Relaxed structures from a DFT study of these cases:
- a single W adatom on Cu(111)
- a 2-atom W cluster on Cu(111)
- a 3-atom W cluster on Cu(111)
- a 4-atom W cluster on Cu(111)
- a 5-atom W cluster on Cu(111)
- a 6-atom W cluster on Cu(111)

They can include metastable forms and reference structures, such as a clean host or a free molecule. Learned potentials proposed many of the starting structures, and made any amorphous part.

A slab (Cu64W5), relaxed in PBEsol with the first 32 atoms held:
69
Lattice="10.08 0 0 5.04 8.7295 0 0 0 24.7222" pbc="T T F"
Cu 1.26 0.728 2.002
Cu 3.78 0.728 2.002
Cu 6.3 0.728 2.002
Cu 8.82 0.728 2.002
Cu 2.52 2.91 2.002
Cu 5.04 2.91 2.002
Cu 7.56 2.91 2.002
Cu 10.08 2.91 2.002
Cu 3.78 5.093 2.002
Cu 6.3 5.093 2.002
Cu 8.82 5.093 2.002
Cu 11.34 5.093 2.002
Cu 5.04 7.275 2.002
Cu 7.56 7.275 2.002
Cu 10.08 7.275 2.002
Cu 12.6 7.275 2.002
Cu 2.52 1.455 4.06
Cu 5.04 1.455 4.06
Cu 7.56 1.455 4.06
Cu 10.08 1.455 4.06
Cu 3.78 3.637 4.06
Cu 6.3 3.637 4.06
Cu 8.82 3.637 4.06
Cu 11.34 3.637 4.06
Cu 5.04 5.819 4.06
Cu 7.56 5.819 4.06
Cu 10.08 5.819 4.06
Cu 12.6 5.819 4.06
Cu 6.3 8.002 4.06
Cu 8.82 8.002 4.06
Cu 11.34 8.002 4.06
Cu 13.861 8.002 4.06
Cu 10.094 4.404 6.046
Cu 8.861 6.539 6.046
Cu 2.522 0.008 6.073
Cu 5.03 0.009 6.119
Cu 1.268 2.18 6.073
Cu 3.771 2.177 6.134
Cu 6.294 2.185 6.129
Cu 8.8 2.179 6.06
Cu 2.523 4.352 6.119
Cu 5.04 4.358 6.129
Cu 7.567 4.369 6.12
Cu 6.287 6.531 6.06
Cu 13.853 6.541 6.107
Cu 11.364 6.561 6.12
Cu 12.591 8.726 6.107
Cu 15.112 8.725 6.092
Cu 10.052 3.013 7.973
Cu 7.635 7.198 7.973
Cu 1.264 0.73 8.109
Cu 8.781 0.767 8.13
Cu 5.055 7.221 8.13
Cu 3.784 0.69 8.243
Cu 6.293 0.726 8.174
Cu 2.49 2.932 8.242
Cu 5.012 2.894 8.189
Cu 7.561 2.921 8.179
Cu 3.775 5.086 8.174
Cu 6.31 5.087 8.179
Cu 8.836 5.101 8.17
Cu 11.352 5.117 8.153
Cu 10.108 7.273 8.154
Cu 12.639 7.297 8.226
W 10.302 1.891 10.143
W 6.79 7.976 10.143
W 14.439 8.336 10.38
W 2.62 1.514 10.467
W 0.932 0.534 12.072

A slab (Cu64W6, net moment 0.1 μB), relaxed in r2SCAN+rVV10 with the first 32 atoms held:
70
Lattice="10.0709 0 0 5.0354 8.7217 0 0 0 24.7" pbc="T T F"
Cu 1.259 0.727 2
Cu 3.777 0.727 2
Cu 6.294 0.727 2
Cu 8.812 0.727 2
Cu 2.518 2.907 2
Cu 5.035 2.907 2
Cu 7.553 2.907 2
Cu 10.071 2.907 2
Cu 3.777 5.088 2
Cu 6.294 5.088 2
Cu 8.812 5.088 2
Cu 11.33 5.088 2
Cu 5.035 7.268 2
Cu 7.553 7.268 2
Cu 10.071 7.268 2
Cu 12.589 7.268 2
Cu 2.518 1.454 4.056
Cu 5.035 1.454 4.056
Cu 7.553 1.454 4.056
Cu 10.071 1.454 4.056
Cu 3.777 3.634 4.056
Cu 6.294 3.634 4.056
Cu 8.812 3.634 4.056
Cu 11.33 3.634 4.056
Cu 5.035 5.814 4.056
Cu 7.553 5.814 4.056
Cu 10.071 5.814 4.056
Cu 12.589 5.814 4.056
Cu 6.294 7.995 4.056
Cu 8.812 7.995 4.056
Cu 11.33 7.995 4.056
Cu 13.848 7.995 4.056
Cu 2.523 0.01 6.106
Cu 5.042 0.008 6.117
Cu 7.57 0.008 6.134
Cu 10.084 0.025 6.097
Cu 3.766 2.188 6.11
Cu 6.301 2.179 6.087
Cu 8.835 2.159 6.109
Cu 7.574 4.348 6.069
Cu 10.059 4.347 6.077
Cu 5.042 4.366 6.062
Cu 12.585 4.359 6.079
Cu 6.319 6.538 6.066
Cu 8.832 6.542 6.088
Cu 11.341 6.553 6.099
Cu 13.855 6.573 6.06
Cu 1.276 2.201 6.155
Cu 3.777 5.145 8.03
Cu 7.613 2.841 8.102
Cu 5.022 2.887 8.118
Cu 6.331 5.054 8.073
Cu 8.833 5.11 8.148
Cu 11.263 5.08 8.082
Cu 5.125 7.315 8.063
Cu 7.609 7.3 8.144
Cu 3.783 0.742 8.169
Cu 6.301 0.714 8.179
Cu 1.293 0.776 8.184
Cu 10.071 2.916 8.212
Cu 10.076 7.283 8.165
Cu 12.55 7.263 8.2
Cu 8.824 0.662 8.286
Cu 2.542 2.993 8.292
W 4.868 4.45 10.243
W 6.314 2.39 10.284
W 7.655 4.244 10.289
W 12.583 5.374 10.256
W 6.368 6.402 10.269
W 14.039 7.132 10.312

A slab (Cu64W6, net moment 0.2 μB), relaxed in r2SCAN+rVV10 with the first 32 atoms held:
70
Lattice="10.0709 0 0 5.0354 8.7217 0 0 0 24.7" pbc="T T F"
Cu 1.259 0.727 2
Cu 3.777 0.727 2
Cu 6.294 0.727 2
Cu 8.812 0.727 2
Cu 2.518 2.907 2
Cu 5.035 2.907 2
Cu 7.553 2.907 2
Cu 10.071 2.907 2
Cu 3.777 5.088 2
Cu 6.294 5.088 2
Cu 8.812 5.088 2
Cu 11.33 5.088 2
Cu 5.035 7.268 2
Cu 7.553 7.268 2
Cu 10.071 7.268 2
Cu 12.589 7.268 2
Cu 2.518 1.454 4.056
Cu 5.035 1.454 4.056
Cu 7.553 1.454 4.056
Cu 10.071 1.454 4.056
Cu 3.777 3.634 4.056
Cu 6.294 3.634 4.056
Cu 8.812 3.634 4.056
Cu 11.33 3.634 4.056
Cu 5.035 5.814 4.056
Cu 7.553 5.814 4.056
Cu 10.071 5.814 4.056
Cu 12.589 5.814 4.056
Cu 6.294 7.995 4.056
Cu 8.812 7.995 4.056
Cu 11.33 7.995 4.056
Cu 13.848 7.995 4.056
Cu 7.553 4.378 6.049
Cu 2.536 0.015 6.097
Cu 7.544 0 6.113
Cu 1.263 2.179 6.098
Cu 3.774 2.183 6.092
Cu 6.304 2.184 6.087
Cu 8.841 2.172 6.063
Cu 5.024 4.361 6.068
Cu 10.079 4.353 6.115
Cu 12.571 4.36 6.095
Cu 3.785 6.556 6.103
Cu 6.31 6.551 6.081
Cu 8.837 6.569 6.074
Cu 5.062 8.719 6.071
Cu 5.066 0.021 6.156
Cu 11.345 6.524 6.161
Cu 7.616 2.922 8.026
Cu 8.858 0.65 8.082
Cu 1.283 0.717 8.149
Cu 5.027 2.857 8.113
Cu 3.691 5.097 8.09
Cu 6.25 5.084 8.072
Cu 8.822 5.174 8.066
Cu 5.059 7.287 8.15
Cu 7.572 7.317 8.144
Cu 3.789 0.728 8.177
Cu 10.094 2.838 8.2
Cu 2.503 2.887 8.157
Cu 10.105 7.306 8.193
Cu 12.604 7.263 8.227
Cu 6.37 0.776 8.302
Cu 11.28 5.034 8.298
W 6.446 3.505 10.235
W 8.406 1.915 10.254
W 3.937 3.747 10.263
W 9.22 4.05 10.31
W 4.891 5.83 10.282
W 7.401 5.778 10.262

A slab (Cu64W6), relaxed in r2SCAN+rVV10 with the first 32 atoms held:
70
Lattice="10.0709 0 0 5.0354 8.7217 0 0 0 24.7" pbc="T T F"
Cu 1.259 0.727 2
Cu 3.777 0.727 2
Cu 6.294 0.727 2
Cu 8.812 0.727 2
Cu 2.518 2.907 2
Cu 5.035 2.907 2
Cu 7.553 2.907 2
Cu 10.071 2.907 2
Cu 3.777 5.088 2
Cu 6.294 5.088 2
Cu 8.812 5.088 2
Cu 11.33 5.088 2
Cu 5.035 7.268 2
Cu 7.553 7.268 2
Cu 10.071 7.268 2
Cu 12.589 7.268 2
Cu 2.518 1.454 4.056
Cu 5.035 1.454 4.056
Cu 7.553 1.454 4.056
Cu 10.071 1.454 4.056
Cu 3.777 3.634 4.056
Cu 6.294 3.634 4.056
Cu 8.812 3.634 4.056
Cu 11.33 3.634 4.056
Cu 5.035 5.814 4.056
Cu 7.553 5.814 4.056
Cu 10.071 5.814 4.056
Cu 12.589 5.814 4.056
Cu 6.294 7.995 4.056
Cu 8.812 7.995 4.056
Cu 11.33 7.995 4.056
Cu 13.848 7.995 4.056
Cu 10.052 4.374 6.025
Cu 2.53 0 6.087
Cu 5.049 0 6.106
Cu 1.268 2.179 6.069
Cu 3.768 2.192 6.106
Cu 6.309 2.17 6.105
Cu 8.79 2.16 6.074
Cu 7.545 4.347 6.112
Cu 2.524 4.354 6.081
Cu 5.046 4.36 6.087
Cu 3.78 6.542 6.111
Cu 6.3 6.543 6.139
Cu 8.816 6.559 6.109
Cu 11.332 6.57 6.076
Cu 5.03 8.712 6.094
Cu 12.595 8.71 6.124
Cu 10.017 2.937 7.983
Cu 11.27 5.128 7.994
Cu 1.249 0.691 8.094
Cu 3.842 0.724 8.131
Cu 5.102 2.878 8.116
Cu 3.817 5.082 8.13
Cu 8.754 5.133 8.137
Cu 6.331 0.71 8.179
Cu 8.818 0.713 8.199
Cu 2.452 2.932 8.217
Cu 6.291 5.082 8.196
Cu 12.602 7.242 8.227
Cu 5.028 7.268 8.198
Cu 7.562 7.301 8.208
Cu 10.077 7.272 8.227
Cu 7.574 2.906 8.251
W 10.282 1.863 10.236
W 10.11 4.285 10.221
W 2.593 1.299 10.303
W 3.876 3.391 10.312
W 12.353 5.239 10.252
W 11.906 3.191 11.775

A slab (Cu64W6), relaxed in r2SCAN+rVV10 with the first 32 atoms held:
70
Lattice="10.0709 0 0 5.0354 8.7217 0 0 0 24.7" pbc="T T F"
Cu 1.259 0.727 2
Cu 3.777 0.727 2
Cu 6.294 0.727 2
Cu 8.812 0.727 2
Cu 2.518 2.907 2
Cu 5.035 2.907 2
Cu 7.553 2.907 2
Cu 10.071 2.907 2
Cu 3.777 5.088 2
Cu 6.294 5.088 2
Cu 8.812 5.088 2
Cu 11.33 5.088 2
Cu 5.035 7.268 2
Cu 7.553 7.268 2
Cu 10.071 7.268 2
Cu 12.589 7.268 2
Cu 2.518 1.454 4.056
Cu 5.035 1.454 4.056
Cu 7.553 1.454 4.056
Cu 10.071 1.454 4.056
Cu 3.777 3.634 4.056
Cu 6.294 3.634 4.056
Cu 8.812 3.634 4.056
Cu 11.33 3.634 4.056
Cu 5.035 5.814 4.056
Cu 7.553 5.814 4.056
Cu 10.071 5.814 4.056
Cu 12.589 5.814 4.056
Cu 6.294 7.995 4.056
Cu 8.812 7.995 4.056
Cu 11.33 7.995 4.056
Cu 13.848 7.995 4.056
Cu 7.564 4.367 6.042
Cu 2.515 0.005 6.104
Cu 5.04 0.01 6.116
Cu 7.553 0.014 6.136
Cu 1.263 2.174 6.103
Cu 3.747 2.164 6.107
Cu 6.267 2.167 6.059
Cu 8.828 2.174 6.066
Cu 5.01 4.345 6.059
Cu 2.527 4.361 6.118
Cu 10.07 4.372 6.102
Cu 3.789 6.536 6.136
Cu 8.822 6.534 6.103
Cu 6.298 6.559 6.068
Cu 11.352 6.554 6.076
Cu 5.034 8.72 6.121
Cu 7.505 2.873 7.986
Cu 6.24 5.061 7.987
Cu 4.971 2.872 8.12
Cu 10.108 2.893 8.117
Cu 11.375 5.136 8.125
Cu 7.566 7.306 8.123
Cu 10.135 7.29 8.121
Cu 1.265 0.729 8.194
Cu 3.784 0.712 8.198
Cu 8.835 0.738 8.223
Cu 2.505 2.923 8.199
Cu 3.791 5.086 8.246
Cu 8.752 5.05 8.212
Cu 5.061 7.279 8.226
Cu 12.626 7.29 8.179
Cu 6.301 0.743 8.25
W 6.348 3.656 10.204
W 8.564 2.638 10.251
W 10.2 4.45 10.307
W 6.594 6.085 10.253
W 8.987 6.575 10.309
W 8.149 4.691 11.771

A slab (Cu64W6), relaxed in r2SCAN+rVV10 with the first 32 atoms held:
70
Lattice="10.0709 0 0 5.0354 8.7217 0 0 0 24.7" pbc="T T F"
Cu 1.259 0.727 2
Cu 3.777 0.727 2
Cu 6.294 0.727 2
Cu 8.812 0.727 2
Cu 2.518 2.907 2
Cu 5.035 2.907 2
Cu 7.553 2.907 2
Cu 10.071 2.907 2
Cu 3.777 5.088 2
Cu 6.294 5.088 2
Cu 8.812 5.088 2
Cu 11.33 5.088 2
Cu 5.035 7.268 2
Cu 7.553 7.268 2
Cu 10.071 7.268 2
Cu 12.589 7.268 2
Cu 2.518 1.454 4.056
Cu 5.035 1.454 4.056
Cu 7.553 1.454 4.056
Cu 10.071 1.454 4.056
Cu 3.777 3.634 4.056
Cu 6.294 3.634 4.056
Cu 8.812 3.634 4.056
Cu 11.33 3.634 4.056
Cu 5.035 5.814 4.056
Cu 7.553 5.814 4.056
Cu 10.071 5.814 4.056
Cu 12.589 5.814 4.056
Cu 6.294 7.995 4.056
Cu 8.812 7.995 4.056
Cu 11.33 7.995 4.056
Cu 13.848 7.995 4.056
Cu 2.503 0.034 6.024
Cu 2.584 4.345 6.025
Cu 7.552 0.011 6.12
Cu 6.284 2.15 6.092
Cu 3.785 2.198 6.1
Cu 8.834 2.186 6.115
Cu 11.331 2.218 6.114
Cu 7.534 4.347 6.063
Cu 10.081 4.367 6.065
Cu 3.789 6.532 6.125
Cu 6.285 6.508 6.093
Cu 8.832 6.568 6.12
Cu 11.331 6.586 6.097
Cu 5.026 8.706 6.102
Cu 5.076 4.344 6.154
Cu 10.072 8.704 6.16
Cu 11.525 5.048 7.931
Cu 8.756 5.03 8.017
Cu 7.476 7.372 8.004
Cu 1.169 0.801 8.08
Cu 3.696 0.786 8.069
Cu 7.511 2.85 8.098
Cu 6.332 0.728 8.245
Cu 8.809 0.73 8.177
Cu 2.504 2.917 8.226
Cu 5.047 2.871 8.23
Cu 3.866 5.07 8.168
Cu 5.074 7.274 8.205
Cu 12.666 7.268 8.176
Cu 10.04 2.935 8.284
Cu 6.339 5.07 8.379
W 10.128 7.146 8.653
Cu 2.262 0.16 10.054
W 10.425 4.898 10.107
W 4.801 0.189 10.249
W 8.031 6.395 10.243
W 8.202 3.979 10.261
W 10.069 6.901 11.493

A slab (Cu64W6), relaxed in RPBE with the first 32 atoms held:
70
Lattice="10.3891 0 0 5.1946 8.9972 0 0 0 25.4805" pbc="T T F"
Cu 1.299 0.75 2.063
Cu 3.896 0.75 2.063
Cu 6.493 0.75 2.063
Cu 9.091 0.75 2.063
Cu 2.598 2.999 2.063
Cu 5.194 2.999 2.063
Cu 7.792 2.999 2.063
Cu 10.389 2.999 2.063
Cu 3.896 5.249 2.063
Cu 6.493 5.249 2.063
Cu 9.091 5.249 2.063
Cu 11.688 5.249 2.063
Cu 5.194 7.498 2.063
Cu 7.792 7.498 2.063
Cu 10.389 7.498 2.063
Cu 12.987 7.498 2.063
Cu 2.598 1.5 4.184
Cu 5.194 1.5 4.184
Cu 7.792 1.5 4.184
Cu 10.389 1.5 4.184
Cu 3.896 3.749 4.184
Cu 6.493 3.749 4.184
Cu 9.091 3.749 4.184
Cu 11.688 3.749 4.184
Cu 5.194 5.998 4.184
Cu 7.792 5.998 4.184
Cu 10.389 5.998 4.184
Cu 12.987 5.998 4.184
Cu 6.493 8.248 4.184
Cu 9.091 8.248 4.184
Cu 11.688 8.248 4.184
Cu 14.286 8.248 4.184
Cu 14.283 6.776 6.248
Cu 2.596 0.002 6.289
Cu 5.197 0.006 6.303
Cu 10.392 0.018 6.282
Cu 6.495 2.245 6.28
Cu 9.099 2.222 6.303
Cu 1.307 2.265 6.333
Cu 3.88 2.255 6.295
Cu 5.193 4.5 6.25
Cu 7.803 4.477 6.259
Cu 10.369 4.484 6.266
Cu 12.97 4.494 6.257
Cu 6.507 6.742 6.25
Cu 9.098 6.741 6.278
Cu 11.694 6.755 6.291
Cu 12.991 8.996 6.329
Cu 6.521 5.217 8.313
Cu 11.612 5.239 8.34
Cu 3.875 5.29 8.264
Cu 5.273 7.543 8.319
Cu 6.489 0.742 8.447
Cu 1.325 0.795 8.42
Cu 3.891 0.757 8.403
Cu 7.844 2.922 8.384
Cu 5.168 2.975 8.374
Cu 10.383 2.999 8.444
Cu 9.101 5.255 8.407
Cu 7.831 7.522 8.402
Cu 10.381 7.51 8.397
Cu 9.091 0.67 8.53
Cu 2.608 3.08 8.538
Cu 12.934 7.484 8.483
W 5.019 4.616 10.514
W 6.473 2.536 10.598
W 7.825 4.41 10.591
W 13.025 5.527 10.551
W 6.527 6.585 10.562
W 14.49 7.306 10.619

A slab (Cu64W6), relaxed in PBEsol with the first 32 atoms held:
70
Lattice="10.08 0 0 5.04 8.7295 0 0 0 24.7222" pbc="T T F"
Cu 1.26 0.728 2.002
Cu 3.78 0.728 2.002
Cu 6.3 0.728 2.002
Cu 8.82 0.728 2.002
Cu 2.52 2.91 2.002
Cu 5.04 2.91 2.002
Cu 7.56 2.91 2.002
Cu 10.08 2.91 2.002
Cu 3.78 5.093 2.002
Cu 6.3 5.093 2.002
Cu 8.82 5.093 2.002
Cu 11.34 5.093 2.002
Cu 5.04 7.275 2.002
Cu 7.56 7.275 2.002
Cu 10.08 7.275 2.002
Cu 12.6 7.275 2.002
Cu 2.52 1.455 4.06
Cu 5.04 1.455 4.06
Cu 7.56 1.455 4.06
Cu 10.08 1.455 4.06
Cu 3.78 3.637 4.06
Cu 6.3 3.637 4.06
Cu 8.82 3.637 4.06
Cu 11.34 3.637 4.06
Cu 5.04 5.819 4.06
Cu 7.56 5.819 4.06
Cu 10.08 5.819 4.06
Cu 12.6 5.819 4.06
Cu 6.3 8.002 4.06
Cu 8.82 8.002 4.06
Cu 11.34 8.002 4.06
Cu 13.861 8.002 4.06
Cu 2.514 0.005 6.111
Cu 5.035 0.002 6.12
Cu 7.564 0 6.142
Cu 10.082 0.02 6.103
Cu 3.758 2.184 6.115
Cu 6.296 2.174 6.094
Cu 8.831 2.153 6.116
Cu 7.57 4.345 6.075
Cu 10.057 4.345 6.081
Cu 5.037 4.362 6.067
Cu 12.585 4.357 6.082
Cu 6.314 6.539 6.071
Cu 8.827 6.543 6.091
Cu 11.339 6.553 6.102
Cu 13.856 6.573 6.067
Cu 11.346 2.198 6.161
Cu 3.771 5.137 8.032
Cu 7.608 2.835 8.111
Cu 5.01 2.881 8.128
Cu 6.323 5.051 8.08
Cu 11.257 5.076 8.083
Cu 5.117 7.317 8.069
Cu 3.773 0.737 8.172
Cu 6.292 0.704 8.186
Cu 1.281 0.77 8.189
Cu 10.066 2.909 8.217
Cu 8.827 5.108 8.15
Cu 7.603 7.3 8.151
Cu 10.072 7.282 8.166
Cu 12.546 7.258 8.213
Cu 8.817 0.654 8.298
Cu 2.529 2.991 8.307
W 4.862 4.447 10.245
W 12.586 5.353 10.24
W 6.31 2.387 10.273
W 7.645 4.253 10.285
W 6.354 6.4 10.269
W 14.043 7.122 10.308

A slab (Cu64W6), relaxed in RPBE with the first 32 atoms held:
70
Lattice="10.3891 0 0 5.1946 8.9972 0 0 0 25.4805" pbc="T T F"
Cu 1.299 0.75 2.063
Cu 3.896 0.75 2.063
Cu 6.493 0.75 2.063
Cu 9.091 0.75 2.063
Cu 2.598 2.999 2.063
Cu 5.194 2.999 2.063
Cu 7.792 2.999 2.063
Cu 10.389 2.999 2.063
Cu 3.896 5.249 2.063
Cu 6.493 5.249 2.063
Cu 9.091 5.249 2.063
Cu 11.688 5.249 2.063
Cu 5.194 7.498 2.063
Cu 7.792 7.498 2.063
Cu 10.389 7.498 2.063
Cu 12.987 7.498 2.063
Cu 2.598 1.5 4.184
Cu 5.194 1.5 4.184
Cu 7.792 1.5 4.184
Cu 10.389 1.5 4.184
Cu 3.896 3.749 4.184
Cu 6.493 3.749 4.184
Cu 9.091 3.749 4.184
Cu 11.688 3.749 4.184
Cu 5.194 5.998 4.184
Cu 7.792 5.998 4.184
Cu 10.389 5.998 4.184
Cu 12.987 5.998 4.184
Cu 6.493 8.248 4.184
Cu 9.091 8.248 4.184
Cu 11.688 8.248 4.184
Cu 14.286 8.248 4.184
Cu 10.372 4.508 6.21
Cu 2.605 -0.001 6.275
Cu 1.308 2.248 6.268
Cu 6.5 2.24 6.291
Cu 9.067 2.233 6.255
Cu 3.882 2.256 6.293
Cu 2.603 4.492 6.264
Cu 5.198 4.49 6.276
Cu 7.783 4.488 6.295
Cu 6.496 6.745 6.318
Cu 3.9 6.751 6.286
Cu 9.098 6.76 6.296
Cu 11.693 6.777 6.255
Cu 5.197 8.996 6.292
Cu 10.402 8.993 6.29
Cu 13.001 8.992 6.313
Cu 10.316 3.031 8.236
Cu 11.625 5.293 8.235
Cu 1.316 0.711 8.384
Cu 3.955 0.722 8.38
Cu 6.527 0.727 8.416
Cu 5.236 2.954 8.385
Cu 6.481 5.231 8.439
Cu 3.934 5.269 8.372
Cu 9.032 5.278 8.399
Cu 5.192 7.504 8.431
Cu 7.801 7.51 8.434
Cu 9.121 0.755 8.47
Cu 2.532 3.044 8.475
Cu 7.792 2.994 8.469
Cu 10.397 7.492 8.479
Cu 13 7.482 8.465
W 10.771 2.006 10.547
W 10.511 4.441 10.524
W 12.731 5.474 10.542
W 2.789 1.516 10.614
W 4.003 3.669 10.612
W 12.345 3.401 12.11

A slab (Cu64W6), relaxed in PBEsol with the first 32 atoms held:
70
Lattice="10.08 0 0 5.04 8.7295 0 0 0 24.7222" pbc="T T F"
Cu 1.26 0.728 2.002
Cu 3.78 0.728 2.002
Cu 6.3 0.728 2.002
Cu 8.82 0.728 2.002
Cu 2.52 2.91 2.002
Cu 5.04 2.91 2.002
Cu 7.56 2.91 2.002
Cu 10.08 2.91 2.002
Cu 3.78 5.093 2.002
Cu 6.3 5.093 2.002
Cu 8.82 5.093 2.002
Cu 11.34 5.093 2.002
Cu 5.04 7.275 2.002
Cu 7.56 7.275 2.002
Cu 10.08 7.275 2.002
Cu 12.6 7.275 2.002
Cu 2.52 1.455 4.06
Cu 5.04 1.455 4.06
Cu 7.56 1.455 4.06
Cu 10.08 1.455 4.06
Cu 3.78 3.637 4.06
Cu 6.3 3.637 4.06
Cu 8.82 3.637 4.06
Cu 11.34 3.637 4.06
Cu 5.04 5.819 4.06
Cu 7.56 5.819 4.06
Cu 10.08 5.819 4.06
Cu 12.6 5.819 4.06
Cu 6.3 8.002 4.06
Cu 8.82 8.002 4.06
Cu 11.34 8.002 4.06
Cu 13.861 8.002 4.06
Cu 10.058 4.378 6.028
Cu 2.53 0 6.094
Cu 1.269 2.179 6.075
Cu 3.773 2.19 6.111
Cu 6.313 2.172 6.111
Cu 8.796 2.162 6.078
Cu 2.526 4.358 6.083
Cu 5.047 4.361 6.094
Cu 7.548 4.351 6.115
Cu 3.782 6.548 6.114
Cu 6.304 6.547 6.14
Cu 8.823 6.565 6.112
Cu 11.342 6.576 6.08
Cu 5.035 8.721 6.102
Cu 10.093 8.727 6.112
Cu 12.608 8.719 6.129
Cu 10.026 2.942 7.99
Cu 11.277 5.13 7.996
Cu 1.252 0.688 8.114
Cu 3.842 0.716 8.14
Cu 5.103 2.876 8.132
Cu 3.818 5.093 8.14
Cu 8.754 5.137 8.135
Cu 6.334 0.709 8.177
Cu 8.827 0.714 8.213
Cu 2.456 2.936 8.206
Cu 6.29 5.083 8.199
Cu 5.031 7.274 8.197
Cu 7.565 7.304 8.206
Cu 10.087 7.272 8.237
Cu 12.61 7.253 8.231
Cu 7.581 2.908 8.256
W 10.302 1.879 10.236
W 10.097 4.314 10.217
W 12.342 5.289 10.246
W 2.604 1.356 10.297
W 3.857 3.448 10.304
W 11.857 3.264 11.763
